Relaxed structures: Pnma CaTiO3(001) on F-43m GaAs(110)

1 cell of CaTiO3(001) on 2 of GaAs(110), with [100] along [001]; the film is strained by +4.9% and +3.8% in the plane and −2.7% along its normal. The learned potential PET-MAD placed the film on the substrate, for up to three pairs of terminations. DFT then relaxed up to 6 Å on each side of the interface, with the rest of the substrate held and the rest of the film rigid, and the same atoms of each slab alone.

The strained slab of Pnma CaTiO3(001) alone (14 Ca, 42 O and 14 Ti atoms), relaxed in r2SCAN+rVV10:
70
Lattice="0 5.6497 0 -7.9899 0 0 0 0 30.72" pbc="T T F"
O -4.04 1.346 6.669
O -7.755 1.354 6.654
Ca -1.89 2.29 7.505
Ca -5.868 2.693 7.537
O -1.914 5.389 7.483
Ti -7.876 5.581 7.658
Ti -3.875 5.574 7.67
O -5.912 5.13 7.788
O -3.711 3.528 8.509
O -0.146 3.548 8.514
O -0.107 0.796 9.23
O -3.707 0.784 9.252
O -5.946 2.428 9.813
Ca -1.844 5.069 10.037
Ti -7.779 2.625 10.127
Ti -3.824 2.617 10.165
Ca -5.881 0.062 10.265
O -1.974 2.694 10.487
O -7.62 4.225 11.184
O -4.254 4.206 11.204
O -7.62 1.412 11.709
O -4.264 1.394 11.708
O -1.978 5.54 12.342
Ca -5.854 2.888 12.652
Ti -3.799 5.403 12.706
Ca -1.859 2.299 12.828
Ti -7.803 5.403 12.776
O -5.975 5.308 13.126
O -3.598 3.794 13.821
O -0.27 3.809 13.813
O -0.268 0.984 14.239
O -3.61 0.957 14.271
O -5.958 2.478 14.953
Ti -7.811 2.587 15.345
Ca -1.851 5.119 15.258
Ca -5.865 0.065 15.438
Ti -3.82 2.576 15.368
O -1.965 2.715 15.729
O -7.605 4.235 16.427
O -4.26 4.241 16.429
O -7.603 1.427 16.865
O -4.269 1.404 16.855
O -1.978 5.54 17.56
Ca -5.854 2.888 17.869
Ti -3.799 5.403 17.924
Ca -1.859 2.299 18.045
Ti -7.803 5.403 17.993
O -5.975 5.308 18.344
O -3.598 3.794 19.039
O -0.27 3.809 19.03
O -3.62 0.967 19.498
O -0.263 0.984 19.483
O -5.967 2.474 20.206
Ca -1.877 5.116 20.459
Ti -7.807 2.541 20.561
Ti -3.779 2.532 20.605
Ca -5.831 0.079 20.663
O -1.95 2.733 20.921
O -7.686 4.381 21.468
O -4.106 4.367 21.493
O -7.687 1.625 22.192
O -4.154 1.6 22.183
O -1.916 0.034 22.951
Ti -7.846 5.218 23.063
Ti -3.868 5.209 23.072
Ca -1.857 2.449 23.197
Ca -5.876 2.831 23.25
O -5.906 5.426 23.276
O -0.029 3.782 24.046
O -3.753 3.77 24.054
